Relaxed structures: P-6m2 MoP(10-10) on I4/mcm Fe2B(001)

5 cells of MoP(10-10) on 2 of Fe2B(001), with [2-423] along [1-10]; the film is strained by +1.1% and −0.5% in the plane and −0.3% along its normal. The learned potential PET-MAD placed the film on the substrate, for up to three pairs of terminations. DFT then relaxed up to 6 Å on each side of the interface, with the rest of the substrate held and the rest of the film rigid, and the same atoms of each slab alone.

The interface (24 B, 48 Fe, 25 Mo and 25 P atoms), relaxed in r2SCAN+rVV10:
122
Lattice="5.0809 5.0809 0 -5.0809 5.0809 0 0 0 38.4" pbc="T T F"
B 0 0 6.624
B -2.54 2.54 6.624
B 2.54 2.54 6.624
B 0 5.081 6.624
Fe 0.849 1.692 7.681
Fe -0.849 3.389 7.681
Fe -3.389 4.232 7.681
Fe 1.692 4.232 7.681
Fe -1.692 5.93 7.681
Fe 3.389 5.93 7.681
Fe 0.849 6.773 7.681
Fe -0.849 8.47 7.681
B 0 0 8.737
B -2.54 2.54 8.737
B 2.54 2.541 8.737
B 0 5.081 8.737
Fe -0.849 1.692 9.793
Fe 0.849 3.389 9.793
Fe -1.692 4.232 9.793
Fe 3.389 4.232 9.793
Fe -3.389 5.93 9.793
Fe 1.692 5.93 9.793
Fe -0.849 6.773 9.793
Fe 0.849 8.47 9.793
B 0 0 10.85
B -2.54 2.54 10.85
B 2.54 2.541 10.85
B 0 5.081 10.85
Fe 0.849 1.692 11.906
Fe -0.849 3.389 11.906
Fe -3.389 4.232 11.906
Fe 1.692 4.232 11.906
Fe -1.692 5.93 11.906
Fe 3.389 5.93 11.906
Fe 0.849 6.773 11.906
Fe -0.849 8.47 11.906
B 0 0 12.963
B -2.54 2.54 12.963
B 2.54 2.541 12.963
B 0 5.081 12.963
Fe -0.838 1.702 14.016
Fe 0.853 3.386 14.026
Fe -1.702 4.243 14.016
Fe 3.387 4.226 14.026
Fe -3.388 5.936 14.026
Fe 1.702 5.918 14.016
Fe -0.854 6.776 14.026
Fe 0.838 8.46 14.016
B 0 0 15.075
B -2.541 2.54 15.083
B 2.54 2.54 15.121
B 0 5.081 15.076
Fe -0.838 3.396 16.109
Fe -3.399 4.243 16.113
Fe 1.687 4.247 16.15
Fe -1.688 5.914 16.15
Fe 3.399 5.919 16.113
Fe 0.837 6.766 16.109
Fe 0.833 1.685 16.156
Fe -0.834 8.477 16.155
B -2.541 2.54 17.032
B 2.54 2.54 17.117
B 0 0 17.21
B 0 5.081 17.198
Fe -0.934 1.677 18.242
Fe 0.862 3.324 18.223
Fe -1.666 4.146 18.224
Fe 3.319 4.223 18.229
Fe -3.319 5.939 18.229
Fe 1.666 6.016 18.224
Fe -0.862 6.838 18.222
Fe 0.934 8.485 18.242
P -2.541 2.541 19.786
P 0.502 1.506 19.954
P 1.504 4.592 19.955
P -1.504 5.571 19.954
P -0.502 8.657 19.954
Mo 2.54 2.542 20.861
Mo -0.516 3.533 20.885
Mo -3.549 4.563 20.878
Mo 3.548 5.6 20.877
Mo 0.515 6.631 20.885
P 0 0.002 22.719
P 1.026 3.047 22.729
P -2.036 4.059 22.726
P 2.036 6.107 22.726
P -1.026 7.118 22.729
Mo -1.013 2.035 23.648
Mo 3.049 4.071 23.647
Mo 0 5.083 23.632
Mo -3.048 6.095 23.647
Mo 1.013 8.131 23.648
P 0.508 1.526 25.502
P -2.54 2.542 25.502
P 1.524 4.575 25.502
P -1.524 5.591 25.502
P -0.508 8.64 25.502
Mo 2.541 2.542 26.432
Mo -0.508 3.559 26.432
Mo -3.557 4.575 26.432
Mo 3.557 5.591 26.432
Mo 0.508 6.607 26.432
P -0.003 0.002 28.293
P 1.014 3.051 28.293
P -2.035 4.067 28.293
P 2.03 6.099 28.293
P -1.019 7.115 28.293
Mo -1.018 2.033 29.213
Mo 3.047 4.066 29.213
Mo -0.002 5.082 29.213
Mo -3.05 6.098 29.213
Mo 1.014 8.13 29.213
P 0.507 1.525 31.116
P -2.541 2.542 31.116
P 1.524 4.574 31.116
P -1.525 5.59 31.116
P -0.509 8.639 31.116
Mo 2.54 2.542 31.81
Mo -0.508 3.559 31.81
Mo -3.557 4.575 31.81
Mo 3.556 5.591 31.81
Mo 0.508 6.607 31.81

The strained slab of P-6m2 MoP(10-10) alone (25 Mo and 25 P atoms), relaxed in r2SCAN+rVV10:
50
Lattice="5.0809 5.0809 0 -5.0809 5.0809 0 0 0 25.6" pbc="T T F"
P 0.511 1.532 6.862
P -2.539 2.549 6.862
P 1.524 4.581 6.862
P -1.523 5.597 6.865
P -0.508 8.645 6.862
Mo 2.541 2.549 7.883
Mo -0.506 3.563 7.883
Mo -3.556 4.581 7.882
Mo 3.558 5.597 7.883
Mo 0.509 6.613 7.883
P 0.001 0.008 9.689
P 1.017 3.057 9.69
P -2.031 4.072 9.688
P 2.033 6.105 9.69
P -1.015 7.122 9.689
Mo -1.015 2.04 10.616
Mo 3.05 4.073 10.616
Mo 0.001 5.089 10.617
Mo -3.047 6.105 10.616
Mo 1.017 8.137 10.617
P 0.509 1.532 12.467
P -2.539 2.549 12.467
P 1.526 4.581 12.467
P -1.523 5.597 12.467
P -0.507 8.646 12.467
Mo 2.542 2.549 13.397
Mo -0.507 3.565 13.397
Mo -3.555 4.581 13.397
Mo 3.558 5.597 13.397
Mo 0.509 6.613 13.397
P -0.001 0.008 15.258
P 1.015 3.057 15.258
P -2.034 4.073 15.258
P 2.031 6.105 15.258
P -1.018 7.121 15.258
Mo -1.017 2.039 16.178
Mo 3.048 4.072 16.178
Mo -0.001 5.088 16.178
Mo -3.049 6.104 16.178
Mo 1.016 8.136 16.178
P 0.509 1.532 18.081
P -2.54 2.548 18.081
P 1.525 4.58 18.081
P -1.524 5.596 18.081
P -0.508 8.645 18.081
Mo 2.541 2.549 18.775
Mo -0.507 3.565 18.775
Mo -3.556 4.581 18.775
Mo 3.558 5.597 18.775
Mo 0.509 6.613 18.775

The interface (24 B, 48 Fe, 25 Mo and 25 P atoms), relaxed in r2SCAN+rVV10:
122
Lattice="5.0809 5.0809 0 -5.0809 5.0809 0 0 0 38.4" pbc="T T F"
B 0 0 6.558
B 0 5.081 6.558
Fe 0.849 1.692 7.614
Fe -0.849 3.389 7.614
Fe -3.389 4.232 7.614
Fe 1.692 4.232 7.614
Fe -1.692 5.93 7.614
Fe 3.389 5.93 7.614
Fe 0.849 6.773 7.614
Fe -0.849 8.47 7.614
B 0 0 8.671
B -2.54 2.54 8.671
B 2.54 2.541 8.671
B 0 5.081 8.671
Fe -0.849 1.692 9.727
Fe 0.849 3.389 9.727
Fe -1.692 4.232 9.727
Fe 3.389 4.232 9.727
Fe -3.389 5.93 9.727
Fe 1.692 5.93 9.727
Fe -0.849 6.773 9.727
Fe 0.849 8.47 9.727
B 0 0 10.784
B -2.54 2.54 10.784
B 2.54 2.541 10.784
B 0 5.081 10.784
Fe 0.849 1.692 11.84
Fe -0.849 3.389 11.84
Fe -3.389 4.232 11.84
Fe 1.692 4.232 11.84
Fe -1.692 5.93 11.84
Fe 3.389 5.93 11.84
Fe 0.849 6.773 11.84
Fe -0.849 8.47 11.84
B 0 0 12.897
B -2.54 2.54 12.897
B 2.54 2.541 12.897
B 0 5.081 12.897
Fe -0.843 1.685 13.961
Fe 0.836 3.383 13.953
Fe -1.7 4.246 13.953
Fe 3.397 4.236 13.963
Fe -3.397 5.925 13.963
Fe 1.7 5.914 13.953
Fe -0.836 6.777 13.953
Fe 0.843 8.475 13.961
B -2.54 2.54 14.978
B 2.541 2.54 14.977
B 0 5.08 15.022
B -5.081 5.08 15.056
Fe 0.859 1.708 16.094
Fe -0.856 3.364 16.056
Fe -3.369 4.227 16.093
Fe 1.713 4.219 16.064
Fe -1.712 5.941 16.064
Fe 3.37 5.932 16.093
Fe 0.857 6.795 16.056
Fe -0.858 8.452 16.093
B 0 5.079 16.946
B 0 10.16 17.034
B -2.54 2.539 17.119
B -2.54 7.62 17.128
Fe -0.773 1.658 18.198
Fe 0.86 3.516 18.222
Fe -1.569 4.202 18.184
Fe 3.44 4.308 18.236
Fe -3.439 5.85 18.236
Fe 1.571 5.956 18.184
Fe -0.859 6.642 18.223
Fe 0.774 8.5 18.197
B -2.54 7.619 18.937
B 2.541 7.619 18.969
P 0.001 5.079 19.792
P 0.929 2.026 19.989
P -3.057 4.176 19.957
P 3.058 5.981 19.957
P -0.929 8.131 19.989
Mo -1.056 3.055 20.89
Mo 2.017 4.026 20.899
Mo -2.016 6.13 20.899
Mo 1.057 7.102 20.89
Mo 0 10.159 20.934
P -0.509 1.523 22.778
P -1.515 4.576 22.757
P 1.516 5.58 22.757
P -2.54 7.619 22.763
P 0.51 8.633 22.778
Mo 0.515 3.558 23.689
Mo 3.555 4.571 23.689
Mo -3.554 5.585 23.689
Mo -0.514 6.598 23.689
Mo 2.541 7.619 23.667
P 1.017 2.03 25.541
P -3.048 4.062 25.541
P 0.001 5.078 25.541
P 3.049 6.094 25.541
P -1.016 8.127 25.541
Mo -1.016 3.046 26.471
Mo 2.033 4.062 26.471
Mo -2.032 6.094 26.471
Mo 1.017 7.11 26.471
Mo 0.001 10.159 26.471
P -0.508 1.519 28.332
P -1.524 4.567 28.332
P 1.525 5.584 28.332
P -2.54 7.616 28.332
P 0.509 8.632 28.332
Mo 0.507 3.552 29.252
Mo 3.556 4.568 29.252
Mo -3.557 5.584 29.252
Mo -0.509 6.601 29.252
Mo 2.54 7.617 29.252
P 1.016 2.029 31.155
P -3.049 4.061 31.155
P 0 5.077 31.155
P 3.048 6.093 31.155
P -1.017 8.126 31.155
Mo -1.016 3.045 31.849
Mo 2.033 4.062 31.849
Mo -2.032 6.094 31.849
Mo 1.017 7.11 31.849
Mo 0 10.159 31.849
